Relaxed surfaces of AlPdSn (F-43m)

Miller indices refer to the conventional cell with roughly a = 6.2 Å. A slab's termination, or an adsorbate's site, needn't be the most stable one. Unless it was free, the lattice is the bulk crystal's, which may come from another functional.

A (111) slab (4 Al, 4 Pd and 4 Sn atoms), relaxed in r2SCAN with the first 6 atoms held:
12
Lattice="4.3565 0 0 -2.1782 3.7728 0 0 0 26.7296" pbc="T T F"
Sn 2.178 1.258 10.697
Pd 0 0 11.586
Al 0 2.515 12.476
Sn 0 0 14.254
Pd 0 2.515 15.143
Al 2.178 1.258 16.033
Sn 0 2.515 7.173
Pd 2.178 1.258 8.073
Al 0 0 8.883
Sn 0 2.515 17.838
Pd 2.178 1.258 18.663
Al 0 0 19.295

A (110) slab (7 Al, 7 Pd and 7 Sn atoms), relaxed in r2SCAN:
21
Lattice="4.3565 0 0 0 6.161 0 0 0 27.3494" pbc="T T F"
Sn 0 3.252 6.938
Pd 2.178 1.592 7.222
Al 0 0.129 7.337
Al 2.178 3.069 9.259
Sn 2.178 6.12 9.309
Pd 0 4.568 9.377
Pd 2.178 1.487 11.501
Sn 0 3.005 11.498
Al 0 6.127 11.509
Al 2.178 3.023 13.675
Pd 0 4.562 13.675
Sn 2.178 6.104 13.675
Pd 2.178 1.487 15.848
Al 0 6.127 15.841
Sn 0 3.005 15.852
Pd 0 4.568 17.973
Sn 2.178 6.12 18.041
Al 2.178 3.069 18.091
Al 0 0.129 20.013
Pd 2.178 1.592 20.127
Sn 0 3.252 20.411

A (331) slab (10 Al, 10 Pd and 10 Sn atoms), relaxed in r2SCAN with the first 12 atoms held:
30
Lattice="4.3565 0 0 2.1782 9.4947 0 0 0 27.7075" pbc="T T F"
Sn 4.356 3.998 11.38
Pd 2.178 2.499 11.734
Al 4.356 0.999 12.087
Sn 2.178 7.496 12.794
Pd 4.356 5.997 13.147
Al 2.178 4.497 13.5
Sn 2.178 1.499 14.207
Pd 0 0 14.56
Al 4.356 7.996 14.914
Sn 4.356 4.997 15.621
Pd 2.178 3.498 15.974
Al 4.356 1.999 16.327
Sn 4.36 2.961 7.117
Pd 2.182 1.484 7.602
Al 4.36 0.072 8.015
Sn 2.175 6.595 8.337
Pd 4.357 5.004 8.898
Al 2.18 3.542 9.197
Sn 2.178 0.471 10.009
Pd 2.179 8.462 10.37
Al 4.358 6.961 10.594
Sn 2.178 8.536 17.065
Pd 4.357 7.018 17.32
Al 2.179 5.623 17.686
Sn 2.178 2.541 18.517
Pd 4.356 1.065 18.795
Al 4.357 9.069 19.019
Al 4.355 3.527 20.034
Pd 2.177 4.791 20
Sn 4.353 6.466 20.108

A (100) slab (10 Al, 10 Pd and 10 Sn atoms), relaxed in r2SCAN:
30
Lattice="6.161 0 0 0 6.161 0 0 0 29.6824" pbc="T T F"
Pd 1.54 4.621 7.5
Sn 3.303 0.229 8.442
Sn 5.938 2.852 8.442
Al 2.964 3.194 8.876
Al 0.116 6.048 8.876
Pd 1.54 1.54 10.214
Pd 4.621 4.621 10.2
Al 3.094 0.009 11.636
Al 6.148 3.072 11.636
Sn 3.071 3.094 11.788
Sn 0.009 6.147 11.788
Pd 4.621 1.54 13.278
Pd 1.54 4.621 13.317
Al 0 0 14.841
Sn 3.093 0 14.841
Al 3.081 3.08 14.841
Sn 6.148 3.08 14.841
Pd 1.54 1.54 16.365
Pd 4.621 4.621 16.404
Sn 0.009 0.014 17.894
Sn 3.071 3.067 17.894
Al 6.148 3.089 18.046
Al 3.094 6.152 18.046
Pd 4.621 1.54 19.482
Pd 1.54 4.621 19.468
Al 0.116 0.113 20.806
Al 2.964 2.967 20.806
Sn 5.938 3.309 21.24
Sn 3.303 5.932 21.24
Pd 1.54 1.54 22.182
